Relaxed structures from a DFT study of one Cr atom on free-standing monolayer 1H-WS2 with two neighbouring S vacancies in the upper face

They can include metastable forms and reference structures, such as a clean host or a free molecule. Learned potentials proposed many of the starting structures, and made any amorphous part.

A slab (CrS52W27, net moment 2 μB), relaxed in r2SCAN+rVV10:
80
Lattice="14.2655 8.2362 0 -14.2655 8.2362 0 0 0 17" pbc="T T F"
S -0.8 1.368 6.655
S 0.788 15.079 6.678
S 2.383 1.437 6.754
S -2.389 4.107 6.82
S 0.808 4.121 6.811
S -10.274 6.857 6.793
S 10.32 9.621 6.832
S -0.817 12.321 6.8
S 2.404 12.325 6.799
S -2.354 15.101 6.771
S -5.543 4.115 6.884
S 3.981 4.12 6.897
S 7.141 4.122 6.917
S -7.129 6.871 6.891
S -3.968 6.865 6.892
S -0.792 6.874 6.865
S 2.395 6.859 6.888
S 5.567 6.859 6.916
S 8.741 6.868 6.897
S -8.719 9.623 6.894
S -5.551 9.614 6.912
S -2.384 9.606 6.888
S 0.799 9.599 6.872
S 3.979 9.595 6.891
S 7.153 9.601 6.898
S 5.57 12.34 6.87
S -3.961 12.357 6.889
W -11.956 7.82 8.238
W 13.54 7.822 8.221
W -2.286 2.244 8.32
W 0.718 2.224 8.282
W 0.77 13.284 8.286
W 3.921 2.274 8.433
W -7.131 5.034 8.445
W -3.948 5.015 8.434
W -0.789 5.003 8.385
W 2.372 5.011 8.433
W -8.745 7.781 8.427
W -2.372 7.773 8.447
W 0.797 7.77 8.438
W 10.387 7.8 8.406
W -0.783 10.534 8.426
W 2.377 10.533 8.423
W 8.754 10.523 8.442
W -2.324 13.304 8.394
W 3.943 13.276 8.378
W 5.553 5.029 8.477
W -5.549 7.776 8.465
W 3.969 7.774 8.466
W 7.164 7.782 8.47
W -7.139 10.525 8.474
W -3.951 10.533 8.461
W 5.56 10.524 8.451
W -5.522 13.28 8.465
S 2.177 1.276 9.918
S -2.315 4.029 9.939
S 0.741 4.001 9.922
S -10.453 6.886 9.907
S -0.739 12.437 9.949
S 2.325 12.437 9.932
S -2.156 15.207 9.92
S -5.53 4.114 10.005
S 3.932 4.09 10.014
S -3.948 6.841 10.012
S -0.784 6.821 9.983
S 2.366 6.838 10.009
S -7.165 6.864 10.008
S 5.564 6.868 10.033
S 8.802 6.892 10.004
S -8.765 9.594 10.009
S -5.541 9.611 10.029
S -2.354 9.616 10.009
S 0.798 9.615 9.992
S 3.957 9.627 10.009
S 7.166 9.62 10.019
S 10.441 9.613 9.951
S -7.116 12.36 10.035
S -3.9 12.395 9.999
S 5.518 12.377 9.983
Cr 0.907 15.108 10.345

A slab (CrS52W27, net moment 2 μB), relaxed in r2SCAN+rVV10:
80
Lattice="14.2655 8.2362 0 -14.2655 8.2362 0 0 0 17" pbc="T T F"
S -0.799 1.441 6.646
S 0.79 15.113 6.708
S 2.374 1.41 6.843
S -2.393 4.142 6.845
S -10.26 6.872 6.839
S 11.839 6.851 6.768
S 10.292 9.636 6.846
S -5.547 4.135 6.915
S 0.816 4.12 6.871
S -7.122 6.89 6.935
S -3.962 6.896 6.936
S -0.788 6.895 6.921
S 8.707 6.871 6.936
S -2.374 9.641 6.949
S 0.793 9.624 6.939
S 3.963 9.608 6.947
S 7.135 9.608 6.936
S 5.568 12.349 6.91
S -3.967 12.368 6.942
S -0.775 12.374 6.883
S 2.371 12.357 6.87
S 3.967 4.112 6.969
S 7.125 4.13 6.976
S 2.385 6.865 6.954
S 5.545 6.861 6.974
S -8.73 9.642 6.958
S -5.553 9.636 6.968
W 13.457 7.862 8.17
W 0.694 2.219 8.335
W -2.309 2.263 8.324
W -11.927 7.743 8.316
W -0.793 5.013 8.43
W 10.359 7.814 8.427
W -2.337 13.337 8.44
W 3.955 13.294 8.429
W 0.813 13.381 8.382
W 3.911 2.268 8.507
W -7.129 5.047 8.482
W -3.951 5.036 8.467
W 2.364 5.014 8.501
W 5.54 5.034 8.542
W 8.732 5.057 8.515
W -8.737 7.79 8.48
W -5.545 7.793 8.513
W -2.369 7.797 8.5
W 0.793 7.788 8.502
W 3.958 7.787 8.525
W 7.147 7.792 8.515
W -7.144 10.537 8.535
W 5.555 10.536 8.496
W 8.743 10.538 8.469
W -3.951 10.554 8.519
W -0.777 10.57 8.493
W 2.373 10.557 8.487
S 12.093 7.006 9.938
S -2.329 4.031 9.965
S 0.725 3.998 9.976
S -5.529 4.125 10.037
S -0.791 6.83 10.036
S -10.403 6.875 9.974
S 8.792 6.911 10.045
S -12.123 9.464 9.989
S 10.431 9.628 9.97
S 5.528 12.386 10.029
S -0.73 12.492 10.001
S 2.348 12.462 9.994
S 3.921 4.091 10.083
S 7.146 4.136 10.095
S -7.153 6.871 10.054
S -3.945 6.854 10.056
S 2.358 6.851 10.073
S 5.554 6.881 10.089
S -8.764 9.598 10.072
S -5.539 9.623 10.085
S -2.352 9.641 10.067
S 0.796 9.64 10.057
S 3.956 9.645 10.065
S 7.165 9.636 10.057
S -3.903 12.419 10.05
Cr 0.552 15.608 10.354

A slab (CrS52W27, net moment 2 μB), relaxed in r2SCAN+rVV10:
80
Lattice="14.2655 8.2362 0 -14.2655 8.2362 0 0 0 17" pbc="T T F"
Cr 13.429 7.755 6.097
S -0.796 1.425 7.51
S 0.833 15.073 7.512
S 2.421 1.397 7.615
S 11.838 6.836 7.607
S -2.399 4.113 7.691
S 0.817 4.128 7.672
S -10.281 6.88 7.672
S -0.795 6.869 7.743
S 10.288 9.628 7.686
S -0.783 12.335 7.688
S 2.361 12.34 7.692
S 5.551 12.35 7.743
S -5.556 4.122 7.753
S 3.978 4.12 7.762
S 7.131 4.118 7.784
S -7.129 6.87 7.763
S -3.968 6.866 7.767
S 2.385 6.864 7.763
S 5.545 6.861 7.785
S 8.699 6.862 7.752
S -8.709 9.622 7.762
S -5.551 9.609 7.785
S -2.382 9.606 7.765
S 0.791 9.6 7.754
S 3.961 9.604 7.767
S 7.127 9.607 7.765
S -3.973 12.341 7.753
W 0.773 2.206 9.12
W -11.966 7.799 9.121
W 13.496 7.795 9.063
W -2.322 2.221 9.177
W 0.764 13.355 9.18
W 3.928 2.268 9.294
W -7.142 5.036 9.317
W -3.956 5.014 9.304
W -0.791 4.989 9.253
W 2.369 5.01 9.299
W 5.544 5.028 9.345
W 8.733 5.042 9.327
W -8.742 7.783 9.299
W -5.551 7.773 9.34
W -2.373 7.771 9.324
W 0.79 7.769 9.317
W 3.956 7.779 9.34
W 7.141 7.783 9.334
W 10.344 7.801 9.253
W -7.139 10.524 9.345
W -3.954 10.53 9.334
W -0.784 10.541 9.305
W 2.363 10.541 9.305
W 5.542 10.532 9.324
W 8.735 10.524 9.304
W -2.338 13.296 9.253
W 3.926 13.293 9.254
S 2.192 1.264 10.783
S -2.325 4.006 10.801
S 0.747 3.972 10.776
S -10.45 6.896 10.778
S 12.078 6.975 10.754
S 10.417 9.599 10.817
S -0.744 12.46 10.817
S 2.308 12.458 10.802
S -5.54 4.11 10.874
S 3.926 4.084 10.881
S 7.144 4.125 10.902
S -3.95 6.837 10.887
S -0.789 6.806 10.857
S 2.359 6.834 10.885
S -7.168 6.863 10.884
S 5.55 6.868 10.903
S 8.782 6.891 10.865
S -8.766 9.596 10.881
S -5.543 9.61 10.903
S -2.357 9.619 10.885
S 0.789 9.62 10.874
S 3.945 9.634 10.887
S 7.151 9.623 10.885
S -3.906 12.398 10.865
S 5.5 12.387 10.857

A slab (CrS52W27, net moment 2 μB), relaxed in r2SCAN+rVV10:
80
Lattice="14.2655 8.2362 0 -14.2655 8.2362 0 0 0 17" pbc="T T F"
Cr 11.797 8.705 6.06
S -0.79 1.387 7.545
S 0.779 15.1 7.577
S -2.392 4.129 7.707
S 0.819 4.116 7.71
S -10.29 6.874 7.713
S -11.847 9.61 7.663
S 10.258 9.636 7.71
S -0.766 12.348 7.746
S 2.354 12.352 7.739
S -2.355 15.091 7.655
S -5.564 4.133 7.781
S 3.976 4.109 7.8
S -7.133 6.875 7.798
S -3.967 6.873 7.799
S -0.79 6.873 7.778
S 2.384 6.861 7.798
S 5.545 6.856 7.819
S 8.709 6.855 7.782
S -8.712 9.619 7.803
S -5.547 9.613 7.823
S -2.374 9.615 7.806
S 0.791 9.606 7.798
S 3.952 9.605 7.805
S 7.112 9.605 7.795
S -3.956 12.348 7.797
S 5.548 12.349 7.779
S -7.131 12.35 7.82
W 13.508 7.82 9.123
W -2.336 2.237 9.19
W 0.771 2.182 9.153
W -11.967 7.755 9.18
W 0.791 13.376 9.242
W -3.955 5.014 9.329
W -0.791 4.989 9.282
W 2.37 5.005 9.334
W -8.745 7.781 9.341
W 10.35 7.796 9.282
W -10.34 10.495 9.337
W 2.362 10.544 9.349
W 8.714 10.533 9.336
W -2.327 13.304 9.307
W 3.932 13.29 9.298
W -7.144 5.039 9.35
W 5.544 5.023 9.379
W -5.55 7.775 9.374
W -2.37 7.773 9.358
W 0.793 7.769 9.355
W 3.955 7.776 9.375
W 7.144 7.781 9.363
W -7.138 10.522 9.383
W -3.95 10.533 9.374
W -0.779 10.544 9.353
W 5.538 10.529 9.359
W -5.528 13.278 9.363
S -2.326 4.003 10.825
S 0.747 3.96 10.804
S -10.438 6.883 10.833
S 12.074 6.981 10.805
S -12.08 9.484 10.822
S 10.407 9.606 10.833
S -5.54 4.115 10.904
S 3.926 4.08 10.917
S 7.147 4.125 10.938
S -3.948 6.834 10.917
S -0.787 6.802 10.89
S 2.36 6.829 10.92
S -7.165 6.863 10.92
S 5.554 6.865 10.934
S 8.788 6.894 10.894
S -8.764 9.594 10.921
S -5.541 9.609 10.94
S -2.356 9.617 10.926
S 0.792 9.616 10.918
S 3.946 9.629 10.925
S 7.147 9.62 10.918
S -3.904 12.399 10.907
S 5.508 12.381 10.896
S -0.734 12.462 10.865
S 2.323 12.455 10.856

A slab (CrS52W27, net moment 2 μB), relaxed in r2SCAN+rVV10:
80
Lattice="14.2655 8.2362 0 -14.2655 8.2362 0 0 0 17" pbc="T T F"
Cr 0.831 0.478 6.074
S -0.841 1.367 7.543
S 0.767 15.056 7.542
S 2.435 1.405 7.627
S -2.373 15.099 7.648
S -2.406 4.111 7.714
S 0.805 4.125 7.685
S -10.291 6.869 7.686
S 10.285 9.622 7.721
S -0.791 12.327 7.719
S 2.36 12.329 7.713
S -5.558 4.117 7.779
S 3.985 4.127 7.78
S -7.131 6.869 7.783
S -3.971 6.866 7.79
S -0.799 6.87 7.765
S 2.385 6.86 7.783
S 5.555 6.862 7.808
S 8.72 6.863 7.782
S -8.698 9.622 7.78
S -5.545 9.612 7.808
S -2.382 9.607 7.792
S 0.788 9.597 7.779
S 3.963 9.597 7.79
S 7.132 9.604 7.792
S 5.551 12.343 7.765
S -7.125 12.357 7.807
S -3.961 12.352 7.782
W 0.75 2.21 9.133
W -11.978 7.783 9.132
W -0.775 16.021 9.109
W -2.328 2.229 9.208
W 0.766 13.334 9.205
W 3.944 2.276 9.312
W -7.145 5.035 9.34
W -3.96 5.015 9.329
W -0.796 4.989 9.273
W 2.366 5.003 9.315
W -8.749 7.782 9.315
W -2.376 7.77 9.348
W 0.789 7.764 9.339
W 10.363 7.794 9.288
W -0.785 10.535 9.335
W 2.365 10.532 9.328
W 5.543 10.527 9.348
W 8.734 10.522 9.335
W -2.333 13.309 9.287
W 3.923 13.286 9.273
W 5.549 5.029 9.366
W -5.553 7.775 9.362
W 3.959 7.773 9.361
W 7.149 7.782 9.361
W -7.135 10.524 9.366
W -3.951 10.533 9.361
W -5.527 13.279 9.355
S 2.19 1.265 10.78
S -2.329 4.013 10.827
S 0.74 3.964 10.793
S -10.464 6.895 10.792
S 10.419 9.602 10.848
S 2.311 12.446 10.826
S -0.74 12.453 10.847
S -2.183 15.209 10.811
S -5.544 4.113 10.9
S 3.928 4.083 10.899
S -3.955 6.838 10.911
S -0.79 6.804 10.879
S 2.359 6.824 10.903
S -7.176 6.864 10.903
S 5.554 6.865 10.926
S 8.788 6.89 10.894
S -8.765 9.594 10.899
S -5.542 9.61 10.926
S -2.359 9.615 10.913
S 0.792 9.612 10.899
S 3.946 9.626 10.91
S 7.15 9.62 10.913
S -7.12 12.36 10.926
S -3.903 12.398 10.894
S 5.498 12.384 10.879

A slab (CrS52W27, net moment 2 μB), relaxed in r2SCAN+rVV10:
80
Lattice="14.2655 8.2362 0 -14.2655 8.2362 0 0 0 17" pbc="T T F"
S 0.836 15.066 6.647
S -0.794 1.37 6.705
S 0.809 4.156 6.837
S -11.868 9.591 6.842
S -0.786 12.336 6.846
S 2.378 12.334 6.845
S -2.426 15.067 6.765
S -5.546 4.115 6.938
S -2.39 4.114 6.87
S -10.302 6.887 6.871
S -3.975 6.868 6.946
S -0.799 6.887 6.909
S 2.394 6.865 6.933
S 8.714 6.857 6.94
S -2.389 9.615 6.935
S 0.795 9.606 6.914
S 3.978 9.599 6.935
S 7.15 9.601 6.947
S 10.317 9.619 6.882
S -3.973 12.345 6.935
S 5.565 12.347 6.92
S 3.973 4.095 6.956
S 5.557 6.85 6.966
S -7.139 6.873 6.953
S -8.732 9.62 6.967
S -5.563 9.612 6.972
S -7.138 12.346 6.974
W -0.744 15.967 8.168
W 0.732 2.275 8.314
W -12.008 7.733 8.336
W 0.792 13.347 8.324
W -2.282 2.252 8.382
W -0.787 5.017 8.429
W 10.368 7.784 8.438
W -2.331 13.304 8.427
W 3.933 13.284 8.429
W 3.909 2.257 8.505
W -7.136 5.033 8.501
W -3.948 5.016 8.486
W 2.367 5.016 8.479
W 5.541 5.022 8.533
W -8.753 7.78 8.5
W -5.555 7.774 8.524
W -2.376 7.783 8.495
W 0.794 7.78 8.481
W 3.965 7.778 8.511
W 7.152 7.778 8.517
W -7.148 10.521 8.54
W -3.956 10.533 8.514
W -0.78 10.544 8.469
W 2.373 10.538 8.466
W 5.555 10.527 8.498
W 8.753 10.519 8.491
W -5.533 13.274 8.513
S -2.165 15.211 9.936
S 2.125 1.247 9.989
S -2.311 4.041 9.993
S 0.742 4.03 9.973
S -0.786 6.834 10.028
S -10.452 6.869 9.976
S 8.791 6.887 10.048
S 0.796 9.626 10.036
S 10.44 9.597 10
S -3.897 12.398 10.044
S 2.315 12.444 9.965
S 5.507 12.377 10.035
S -0.724 12.46 9.97
S -5.531 4.109 10.056
S 3.919 4.088 10.071
S 7.143 4.124 10.093
S -3.947 6.844 10.064
S 2.362 6.847 10.053
S -7.165 6.857 10.072
S 5.553 6.868 10.083
S -8.773 9.591 10.082
S -5.541 9.61 10.088
S -2.35 9.627 10.056
S 3.951 9.633 10.055
S 7.161 9.619 10.065
Cr -0.479 0.916 10.353

A slab (CrS52W27), relaxed in r2SCAN+rVV10:
80
Lattice="14.2655 8.2362 0 -14.2655 8.2362 0 0 0 17" pbc="T T F"
S -0.805 1.568 6.741
S 11.745 6.8 6.886
S 10.227 9.669 6.943
S 0.808 4.143 7.035
S -2.431 4.216 6.964
S -10.292 6.87 7.045
S 8.656 6.861 7.05
S -0.841 12.301 7.016
S 2.464 12.277 6.958
S 2.353 1.403 7.052
S 3.959 4.111 7.123
S 7.12 4.119 7.134
S -5.579 4.164 7.054
S 2.37 6.846 7.101
S 5.529 6.838 7.108
S -7.138 6.901 7.102
S -3.99 6.917 7.094
S -0.813 6.901 7.07
S -8.736 9.63 7.132
S -5.561 9.639 7.139
S -2.393 9.622 7.118
S 0.777 9.587 7.086
S 3.979 9.558 7.072
S 7.105 9.607 7.06
S -3.973 12.352 7.108
S 5.559 12.357 7.071
S 0.659 15.142 7.28
Cr 13.054 8.132 8.129
W -2.362 2.347 8.418
W 0.671 2.288 8.512
W 10.279 7.844 8.518
W 0.843 13.084 8.504
W -0.82 5.032 8.58
W -7.141 5.054 8.641
W -3.978 5.058 8.614
W -11.857 7.817 8.61
W 7.12 7.788 8.644
W 2.4 10.485 8.614
W 5.543 10.518 8.634
W 8.707 10.554 8.589
W -2.348 13.291 8.616
W 3.949 13.264 8.602
W 3.913 2.287 8.675
W 2.351 5.016 8.661
W 5.533 5.032 8.692
W 8.725 5.063 8.664
W -8.736 7.782 8.663
W -5.56 7.799 8.685
W -2.391 7.789 8.665
W 0.78 7.766 8.652
W 3.954 7.759 8.667
W -7.15 10.536 8.704
W -0.79 10.532 8.66
W -3.96 10.551 8.693
W 0.145 15.185 9.635
S -2.359 4.048 10.11
S 12.007 7.046 10.055
S 10.397 9.662 10.068
S 2.178 1.352 10.188
S 0.688 4.034 10.152
S -5.547 4.122 10.182
S 3.921 4.106 10.247
S 7.142 4.147 10.25
S -10.369 6.849 10.198
S -0.807 6.828 10.196
S 2.35 6.841 10.227
S -7.155 6.865 10.232
S -3.966 6.852 10.223
S 5.55 6.874 10.235
S 8.766 6.932 10.174
S -8.765 9.603 10.246
S -2.364 9.622 10.24
S 0.807 9.602 10.204
S 3.968 9.602 10.21
S 7.153 9.632 10.189
S 2.384 12.334 10.157
S -3.924 12.423 10.221
S -0.751 12.441 10.228
S 5.529 12.361 10.183
S -5.55 9.628 10.259

A slab (CrS52W27, net moment 2 μB), relaxed in r2SCAN+rVV10:
80
Lattice="14.2655 8.2362 0 -14.2655 8.2362 0 0 0 17" pbc="T T F"
S -0.814 1.738 6.581
S 0.829 4.52 6.715
S 2.329 1.37 6.812
S -2.45 4.223 6.931
S -10.186 6.772 6.881
S 0.821 14.99 6.86
S 3.986 4.133 7.002
S -0.839 7.026 6.984
S 2.44 6.99 7.007
S -8.756 9.611 7.041
S 0.796 9.639 7.042
S -0.857 12.281 7.045
S 2.412 12.275 6.963
S 5.602 12.305 7.043
S -5.542 4.095 7.06
S 8.781 6.848 7.131
S -7.123 6.851 7.061
S -4.004 6.9 7.057
S 5.598 6.863 7.077
S -5.594 9.607 7.096
S -2.432 9.641 7.08
S 4.027 9.612 7.053
S 7.199 9.582 7.085
S 10.366 9.569 7.053
S -7.13 12.348 7.103
S -4.008 12.326 7.113
S -2.252 15.054 7.27
Cr 0.384 0.511 7.967
W 0.727 2.775 8.205
W -2.233 2.385 8.405
W -11.799 7.567 8.367
W 3.836 2.265 8.509
W 2.387 5.128 8.504
W -0.813 5.158 8.462
W 0.806 13.188 8.514
W 3.963 13.23 8.547
W -7.121 5.019 8.622
W 5.525 5.022 8.625
W -3.96 5.053 8.594
W -8.764 7.751 8.579
W -5.578 7.772 8.645
W -2.411 7.817 8.616
W 0.802 7.82 8.578
W 4.005 7.806 8.621
W -7.197 10.505 8.646
W -0.799 10.499 8.634
W 2.409 10.509 8.598
W 5.599 10.508 8.631
W 8.794 10.512 8.628
W 7.17 7.766 8.662
W 10.363 7.78 8.694
W -4.015 10.505 8.675
W -2.43 13.151 8.709
W -5.555 13.251 8.692
W -0.634 15.318 8.985
S 1.871 1.22 9.772
S 0.738 4.213 10.036
S -2.274 4.113 10.06
S 3.861 4.07 10.107
S -10.397 6.818 10.118
S -0.796 6.891 10.124
S 2.386 6.886 10.14
S -8.888 9.592 10.135
S 10.541 9.683 10.122
S 2.368 12.375 10.13
S -5.512 4.112 10.18
S 7.072 4.095 10.217
S 5.55 6.849 10.201
S -7.187 6.854 10.18
S -3.967 6.853 10.19
S 8.74 6.874 10.24
S -5.623 9.581 10.225
S -2.391 9.601 10.216
S 0.819 9.601 10.174
S 3.994 9.622 10.19
S 7.202 9.611 10.206
S -0.736 12.341 10.192
S 5.541 12.353 10.165
S -4.02 12.288 10.275
S -2.436 15.02 10.419

A slab (CrS52W27, net moment 2 μB), relaxed in r2SCAN+rVV10:
80
Lattice="14.2655 8.2362 0 -14.2655 8.2362 0 0 0 17" pbc="T T F"
S -2.436 4.453 6.731
S -0.944 1.539 6.828
S 2.324 1.364 6.939
S 0.805 4.115 6.925
S -10.243 6.835 6.93
S 10.226 9.588 6.907
S 2.47 12.232 6.918
S 0.878 14.954 6.859
S -5.588 4.135 6.958
S 3.958 4.09 7.036
S 2.401 6.839 7.015
S 8.702 6.822 7.004
S -7.139 6.888 7
S -4.014 7 6.961
S -0.772 6.97 6.95
S 4.009 9.548 7.025
S -8.746 9.619 7.034
S 0.828 9.6 7.006
S 7.144 9.587 7.022
S -5.573 9.672 7.036
S -2.39 9.653 7.009
S -0.787 12.294 6.977
S 5.576 12.313 6.997
S 7.131 4.121 7.068
S 5.558 6.829 7.056
S -3.928 12.398 7.055
S 12.069 6.98 7.198
W -2.457 2.668 8.223
W 0.654 2.251 8.432
W -0.81 5.098 8.439
W -11.895 7.708 8.428
W -4.003 5.146 8.472
W -2.388 7.82 8.542
W 8.758 10.537 8.522
W 0.901 13.125 8.457
W 3.97 13.241 8.52
W 3.887 2.246 8.574
W -7.131 5.044 8.551
W 2.345 4.997 8.562
W 5.529 5.008 8.622
W 8.735 5.043 8.628
W 3.971 7.742 8.604
W 10.237 7.705 8.587
W -8.733 7.769 8.561
W -5.575 7.828 8.573
W 0.811 7.779 8.559
W 7.154 7.762 8.606
W -7.165 10.528 8.614
W -0.768 10.504 8.572
W 2.43 10.48 8.572
W 5.575 10.497 8.588
W -3.962 10.553 8.6
W -2.311 13.251 8.625
Cr 12.533 8.762 8.71
W -0.23 15.415 8.861
S 2.146 1.258 10.035
S 0.664 4.027 10.031
S -2.391 4.222 9.99
S 10.589 9.653 9.987
S -5.51 4.141 10.08
S -10.392 6.842 10.07
S 2.353 6.816 10.142
S -7.152 6.865 10.131
S -3.978 6.906 10.104
S -0.796 6.86 10.079
S -8.787 9.582 10.147
S -2.365 9.612 10.14
S 0.822 9.585 10.136
S 7.208 9.626 10.137
S -0.684 12.34 10.123
S 2.423 12.345 10.11
S 5.554 12.36 10.114
S 3.895 4.065 10.15
S 5.552 6.846 10.175
S 8.72 6.866 10.208
S -5.561 9.63 10.164
S 3.995 9.579 10.159
S -7.142 12.347 10.184
S -3.916 12.366 10.181
S -2.204 15.117 10.269

A slab (CrS52W27), relaxed in r2SCAN+rVV10:
80
Lattice="14.2655 8.2362 0 -14.2655 8.2362 0 0 0 17" pbc="T T F"
S -0.767 1.865 6.605
S -2.684 14.868 6.869
S 2.387 1.396 7.104
S -2.446 4.247 7.063
S 0.853 4.212 7.115
S -10.259 6.861 7.144
S 10.263 9.624 7.062
S 2.393 12.308 7.146
S 0.797 15.076 7.092
S -5.579 4.138 7.187
S 3.974 4.122 7.247
S 8.653 6.849 7.204
S -7.137 6.88 7.236
S -3.996 6.91 7.221
S -0.8 6.932 7.177
S 2.394 6.878 7.235
S -2.405 9.616 7.235
S 0.797 9.604 7.223
S 3.972 9.589 7.237
S 7.114 9.6 7.212
S -4.001 12.304 7.242
S -0.814 12.304 7.157
S 5.544 12.347 7.213
S 7.112 4.113 7.269
S 5.536 6.852 7.265
Cr 13.127 8.093 7.281
S -8.73 9.624 7.254
S -5.579 9.619 7.272
W 0.647 2.296 8.525
W -2.281 2.352 8.466
W -11.909 7.793 8.643
W 10.354 7.779 8.632
W -3.974 5.044 8.733
W -0.804 5.051 8.662
W 8.744 10.527 8.715
W 0.768 13.249 8.666
W -2.361 13.281 8.731
W 3.925 13.284 8.729
W 3.898 2.277 8.776
W -7.143 5.037 8.778
W 2.369 5.031 8.776
W 5.534 5.029 8.834
W 8.716 5.043 8.801
W -8.741 7.78 8.783
W -5.566 7.782 8.818
W -2.388 7.785 8.782
W 0.787 7.779 8.781
W 3.959 7.779 8.821
W 7.137 7.788 8.799
W -7.161 10.528 8.838
W -3.974 10.516 8.824
W -0.796 10.52 8.778
W 2.379 10.522 8.774
W 5.55 10.525 8.79
W -0.258 15.628 9.232
S 10.504 9.629 10.139
S 2.095 1.315 10.215
S -2.32 4.023 10.187
S 0.688 4.007 10.213
S -5.526 4.095 10.309
S -3.957 6.835 10.346
S -0.802 6.818 10.308
S -10.422 6.881 10.281
S 8.807 6.922 10.302
S 0.794 9.61 10.345
S 7.187 9.634 10.334
S -3.927 12.386 10.34
S -0.768 12.408 10.299
S 2.322 12.42 10.29
S 5.511 12.377 10.323
S -2.294 15.141 10.346
S 3.907 4.085 10.367
S 7.136 4.133 10.392
S 2.349 6.844 10.362
S -7.165 6.852 10.361
S 5.557 6.875 10.384
S -8.793 9.596 10.367
S -5.565 9.607 10.395
S -2.366 9.606 10.366
S 3.961 9.629 10.365
